Relaxed structures: P-62m Pd2Si(10-10) on Cmcm TiSi2(001)

2 cells of Pd2Si(10-10) on 2 of TiSi2(001), with [0001] along [100]; the film is strained by +4.4% and +0.9% in the plane and −3.3% along its normal. The learned potential PET-MAD placed the film on the substrate, for up to three pairs of terminations. DFT then relaxed up to 6 Å on each side of the interface, with the rest of the substrate held and the rest of the film rigid, and the same atoms of each slab alone.

The slab of Cmcm TiSi2(001) alone (28 Si and 14 Ti atoms), relaxed in r2SCAN+rVV10:
42
Lattice="3.5224 0 0 0 13.5011 0 0 0 24" pbc="T T F"
Si 1.761 0.593 6.568
Si 0 7.344 6.568
Si 3.522 3.375 6.719
Si 1.761 10.126 6.719
Ti 1.763 5.375 6.769
Ti 0.002 12.126 6.769
Si 1.765 3.388 8.427
Si 0.004 10.138 8.427
Ti 0.001 1.374 8.452
Si 0.001 5.963 8.486
Ti 1.762 8.125 8.452
Si 1.762 12.714 8.486
Si 1.761 0.813 10.239
Si 0 3.367 10.242
Si 3.522 7.563 10.239
Si 1.761 10.118 10.242
Ti 1.762 5.349 10.268
Ti 0 12.1 10.268
Ti 0 1.392 12
Si 1.761 3.379 12
Si 0 5.962 12
Ti 1.761 8.143 12
Si 0 10.13 12
Si 1.761 12.713 12
Si 1.761 0.79 13.789
Si 0 3.364 13.802
Ti 1.761 5.363 13.774
Si 0 7.541 13.789
Si 1.761 10.114 13.802
Ti 0 12.113 13.774
Ti 0 1.356 15.594
Si 1.761 3.361 15.642
Si 0 5.965 15.559
Ti 1.761 8.106 15.594
Si 0 10.112 15.642
Si 1.761 12.716 15.559
Si 0 3.375 17.339
Ti 1.761 5.384 17.263
Si 1.761 10.125 17.339
Ti 0 12.135 17.263
Si 1.761 0.607 17.451
Si 0 7.358 17.45

The strained slab of P-62m Pd2Si(10-10) alone (36 Pd and 18 Si atoms), relaxed in r2SCAN+rVV10:
54
Lattice="3.5224 0 0 0 13.5011 0 0 0 28" pbc="T T F"
Pd 2.657 1.222 6.695
Pd 2.658 8.46 6.672
Si 2.657 10.794 7.007
Si 2.658 3.552 7.077
Pd 0.896 12.468 7.183
Pd 0.895 6.383 7.551
Pd 0.897 9.665 8.417
Pd 0.896 2.588 8.481
Si 2.656 7.388 8.774
Si 2.662 0.571 8.867
Pd 2.658 4.819 9.08
Pd 2.658 11.722 9.247
Pd 2.658 2.227 10.631
Si 0.897 4.003 10.591
Pd 0.897 6.663 10.609
Pd 2.658 8.946 10.587
Si 0.897 10.737 10.626
Pd 0.897 13.455 10.661
Pd 2.659 4.908 12.036
Pd 2.659 11.659 12.036
Si 2.655 0.598 12.392
Si 2.655 7.349 12.392
Pd 0.898 2.754 12.774
Pd 0.898 9.504 12.774
Pd 0.898 6.127 13.854
Pd 0.898 12.878 13.854
Si 2.656 3.975 14.235
Si 2.656 10.725 14.235
Pd 2.661 1.53 14.591
Pd 2.661 8.28 14.591
Si 0.899 0.618 16.022
Pd 0.898 3.318 16.02
Pd 2.66 5.594 16.023
Si 0.899 7.369 16.022
Pd 0.898 10.069 16.02
Pd 2.66 12.345 16.023
Pd 2.659 1.524 17.46
Pd 2.659 8.274 17.46
Si 2.658 4.019 17.792
Si 2.658 10.77 17.792
Pd 0.898 6.108 18.163
Pd 0.898 12.858 18.163
Pd 0.897 2.909 19.136
Pd 0.897 9.66 19.136
Si 2.658 0.666 19.661
Si 2.658 7.416 19.661
Pd 2.659 4.955 20.057
Pd 2.659 11.706 20.057
Pd 0.895 0.062 21.12
Pd 0.895 6.813 21.12
Pd 2.659 2.39 21.347
Pd 2.659 9.141 21.347
Si 0.899 4.037 21.37
Si 0.899 10.788 21.37

The interface (36 Pd, 46 Si and 14 Ti atoms), relaxed in r2SCAN+rVV10:
96
Lattice="3.5224 0 0 0 13.5011 0 0 0 40.32" pbc="T T F"
Si 1.761 0.593 6.569
Si 0 7.344 6.569
Si 3.522 3.375 6.72
Si 1.761 10.126 6.72
Ti 1.763 5.375 6.77
Ti 0.002 12.126 6.77
Si 1.765 3.388 8.428
Si 0.004 10.138 8.428
Ti 0.001 1.374 8.453
Si 0.001 5.963 8.487
Ti 1.762 8.125 8.453
Si 1.762 12.714 8.487
Si 1.761 0.813 10.24
Si 0 3.367 10.243
Si 3.522 7.563 10.24
Si 1.761 10.118 10.243
Ti 1.762 5.349 10.269
Ti 0 12.1 10.269
Ti 0 1.392 12.001
Si 1.761 3.379 12.001
Si 0 5.962 12.001
Ti 1.761 8.143 12.001
Si 0 10.13 12.001
Si 1.761 12.713 12.001
Si 0 7.577 13.729
Si 1.761 0.758 13.835
Si 0 3.353 13.794
Ti 1.761 5.352 13.771
Si 1.761 10.132 13.8
Ti 0 12.121 13.809
Si 0 6.065 15.505
Ti 1.761 8.1 15.472
Ti 0 1.369 15.636
Si 1.761 3.373 15.586
Si 0 10.101 15.577
Si 1.761 12.701 15.666
Ti 1.761 5.426 17.114
Si 0 3.59 17.32
Si 1.761 9.844 17.32
Si 0 7.457 17.443
Ti 0 11.945 17.411
Si 1.762 0.691 17.489
Pd 0.001 1.761 18.792
Pd 0.001 9.185 19.136
Si 1.762 4.118 19.273
Si 1.762 10.877 19.497
Pd 1.763 6.706 19.572
Pd 1.762 13.187 19.636
Pd 1.763 2.475 20.972
Si 0.001 0.684 21.083
Pd 0.001 4.776 21.062
Si 0.002 7.462 21.124
Pd 0.001 11.525 21.223
Pd 1.762 9.198 21.288
Pd 1.763 6.472 22.479
Pd 1.763 13.346 22.527
Si 1.763 4.042 22.859
Si 1.763 10.898 22.951
Pd 0.002 1.981 23.197
Pd 0.001 8.506 23.398
Pd 0.002 5.294 24.342
Pd 0.002 12.044 24.342
Si 1.759 0.696 24.723
Si 1.759 7.447 24.723
Pd 1.764 3.141 25.079
Pd 1.764 9.891 25.079
Pd 0.001 1.352 26.509
Si 0.003 4.053 26.51
Pd 1.764 5.827 26.511
Pd 0.001 8.103 26.509
Si 0.003 10.803 26.51
Pd 1.764 12.577 26.511
Pd 1.763 3.138 27.94
Pd 1.763 9.888 27.94
Si 1.759 0.697 28.297
Si 1.759 7.448 28.297
Pd 0.002 5.292 28.678
Pd 0.002 12.043 28.678
Pd 0.001 1.825 29.662
Pd 0.001 8.576 29.662
Si 1.762 4.126 30.099
Si 1.762 10.877 30.099
Pd 1.762 6.537 30.499
Pd 1.762 13.288 30.499
Pd 1.763 2.428 31.753
Pd 1.763 9.178 31.753
Pd 0 4.821 31.895
Pd 0 11.572 31.895
Si 0.001 0.706 32.001
Si 0.001 7.456 32.001
Pd 1.761 6.572 33.382
Pd 1.761 13.322 33.382
Si 1.761 4.119 33.568
Si 1.761 10.869 33.568
Pd 3.521 2.507 33.83
Pd 3.521 9.258 33.83

The strained slab of P-62m Pd2Si(10-10) alone (36 Pd and 18 Si atoms), relaxed in r2SCAN+rVV10:
54
Lattice="3.5224 0 0 0 13.5011 0 0 0 28" pbc="T T F"
Pd 0.002 2.534 6.663
Pd 0.002 9.282 6.666
Si 1.763 4.14 6.937
Si 1.763 10.888 6.939
Pd 1.763 6.571 7.134
Pd 1.763 13.32 7.135
Si 0.002 0.735 8.499
Si 0.002 7.485 8.5
Pd 0.002 4.81 8.617
Pd 0.002 11.561 8.619
Pd 1.763 2.457 8.745
Pd 1.763 9.208 8.748
Pd 1.763 6.532 9.992
Pd 1.763 13.284 9.992
Si 1.764 4.13 10.419
Si 1.764 10.882 10.42
Pd 0.002 1.797 10.843
Pd 0.002 8.544 10.846
Pd 0.003 5.292 11.833
Pd 0.003 12.043 11.833
Si 1.76 0.694 12.215
Si 1.76 7.445 12.215
Pd 1.765 3.139 12.57
Pd 1.765 9.89 12.57
Pd 0.002 1.351 14
Si 0.004 4.051 14.001
Pd 1.765 5.825 14.002
Pd 0.002 8.101 14
Si 0.004 10.802 14.001
Pd 1.765 12.576 14.002
Pd 1.764 3.136 15.432
Pd 1.764 9.887 15.432
Si 1.76 0.696 15.788
Si 1.76 7.446 15.788
Pd 0.003 5.291 16.17
Pd 0.003 12.041 16.17
Pd 0.002 1.824 17.153
Pd 0.002 8.574 17.153
Si 1.763 4.125 17.59
Si 1.763 10.875 17.59
Pd 1.763 6.535 17.991
Pd 1.763 13.286 17.991
Pd 1.764 2.426 19.244
Pd 1.764 9.177 19.244
Pd 0.001 4.819 19.387
Pd 0.001 11.57 19.387
Si 0.002 0.704 19.492
Si 0.002 7.455 19.492
Pd 1.762 6.57 20.873
Pd 1.762 13.32 20.873
Si 1.762 4.117 21.06
Si 1.762 10.868 21.06
Pd 0 2.506 21.321
Pd 0 9.256 21.321

The interface (36 Pd, 46 Si and 14 Ti atoms), relaxed in r2SCAN+rVV10:
96
Lattice="3.5224 0 0 0 13.5011 0 0 0 40.96" pbc="T T F"
Si 1.761 0.593 6.787
Si 0 7.344 6.787
Si 3.522 3.375 6.938
Si 1.761 10.126 6.938
Ti 1.763 5.375 6.988
Ti 0.002 12.126 6.988
Si 1.765 3.388 8.645
Si 0.004 10.138 8.645
Ti 0.001 1.374 8.671
Si 0.001 5.963 8.704
Ti 1.762 8.125 8.671
Si 1.762 12.714 8.704
Si 1.761 0.813 10.458
Si 0 3.367 10.461
Ti 1.762 5.349 10.486
Si 3.522 7.563 10.458
Si 1.761 10.118 10.461
Ti 0 12.1 10.486
Ti 0 1.392 12.219
Si 1.761 3.379 12.219
Si 0 5.962 12.219
Ti 1.761 8.143 12.219
Si 0 10.13 12.219
Si 1.761 12.713 12.219
Si 1.762 0.81 13.95
Si 0.001 3.382 14.015
Ti 1.762 5.375 14.025
Si 1.762 10.105 13.999
Ti 0.001 12.101 13.996
Si 0.001 7.505 14.056
Ti 0.001 1.346 15.679
Si 1.763 3.355 15.788
Si 0.001 10.132 15.778
Si 1.762 12.811 15.753
Si 0.002 5.946 15.891
Ti 1.763 8.126 15.853
Ti 0.001 12.162 17.403
Si 0.002 3.058 17.53
Si 1.763 10.318 17.483
Ti 1.763 5.184 17.635
Si 1.762 0.753 17.658
Si 0.003 7.47 17.697
Pd 1.765 8.62 19.128
Pd 1.768 2.431 19.385
Si 0.005 10.569 19.381
Si 0.006 4.155 19.643
Pd 0.009 0.13 19.715
Pd 0.005 6.537 19.82
Pd 1.768 11.624 20.804
Pd 1.768 4.826 21.108
Si 1.77 0.67 21.296
Si 1.767 7.364 21.343
Pd 0.005 9.346 21.409
Pd 0.007 2.611 21.621
Pd 0.006 12.834 22.698
Pd 0.007 6.252 22.757
Si 1.781 10.766 23.06
Si 1.768 3.893 23.229
Pd 1.769 1.487 23.513
Pd 1.768 8.378 23.477
Si 0.008 0.604 24.917
Pd 0.007 3.304 24.916
Pd 1.769 5.58 24.918
Si 0.008 7.354 24.917
Pd 0.007 10.055 24.916
Pd 1.769 12.331 24.918
Pd 1.768 1.519 26.348
Pd 1.768 8.269 26.348
Si 1.764 3.959 26.704
Si 1.764 10.71 26.704
Pd 0.007 6.115 27.086
Pd 0.007 12.865 27.086
Pd 0.007 2.738 28.166
Pd 0.007 9.489 28.166
Si 1.765 0.585 28.547
Si 1.765 7.336 28.547
Pd 1.77 4.891 28.903
Pd 1.77 11.641 28.903
Si 0.008 3.964 30.302
Pd 0.006 6.699 30.278
Si 0.008 10.715 30.302
Pd 0.006 13.449 30.278
Pd 1.769 2.182 30.371
Pd 1.769 8.933 30.371
Pd 1.768 4.943 31.689
Pd 1.768 11.693 31.689
Si 1.769 0.597 32.196
Si 1.769 7.348 32.196
Pd 0.004 2.875 32.526
Pd 0.004 9.626 32.526
Pd 0.009 6.113 33.508
Pd 0.009 12.864 33.508
Si 1.764 4.009 33.866
Si 1.764 10.76 33.866
Pd 1.765 1.619 34.252
Pd 1.765 8.369 34.252

The strained slab of P-62m Pd2Si(10-10) alone (36 Pd and 18 Si atoms), relaxed in r2SCAN+rVV10:
54
Lattice="3.5224 0 0 0 13.5011 0 0 0 28" pbc="T T F"
Pd 1.771 9.128 6.65
Pd 1.771 2.374 6.655
Si 0.009 4.051 6.697
Si 0.01 10.805 6.696
Pd 0.009 6.747 6.892
Pd 0.01 13.491 6.891
Pd 1.771 4.924 7.992
Pd 1.772 11.672 7.997
Si 1.771 0.643 8.339
Si 1.77 7.398 8.338
Pd 0.01 2.913 8.894
Pd 0.01 9.655 8.888
Pd 0.01 6.136 9.846
Pd 0.01 12.889 9.846
Si 1.77 3.995 10.247
Si 1.771 10.742 10.248
Pd 1.771 1.51 10.558
Pd 1.772 8.259 10.559
Si 0.011 0.609 12.009
Pd 0.009 3.31 12.007
Pd 1.771 5.586 12.009
Si 0.011 7.36 12.009
Pd 0.009 10.06 12.007
Pd 1.771 12.336 12.009
Pd 1.771 1.524 13.439
Pd 1.771 8.275 13.439
Si 1.767 3.965 13.796
Si 1.767 10.715 13.796
Pd 0.01 6.12 14.177
Pd 0.01 12.871 14.177
Pd 0.01 2.744 15.258
Pd 0.01 9.494 15.258
Si 1.767 0.591 15.639
Si 1.767 7.341 15.639
Pd 1.772 4.896 15.994
Pd 1.772 11.647 15.994
Si 0.011 3.97 17.393
Pd 0.009 6.704 17.37
Si 0.011 10.72 17.393
Pd 0.009 13.455 17.37
Pd 1.771 2.188 17.463
Pd 1.771 8.938 17.463
Pd 1.77 4.948 18.78
Pd 1.77 11.699 18.78
Si 1.772 0.603 19.287
Si 1.772 7.353 19.287
Pd 0.007 2.881 19.618
Pd 0.007 9.631 19.618
Pd 0.011 6.119 20.599
Pd 0.011 12.869 20.599
Si 1.766 4.014 20.957
Si 1.766 10.765 20.957
Pd 1.768 1.624 21.343
Pd 1.768 8.375 21.343
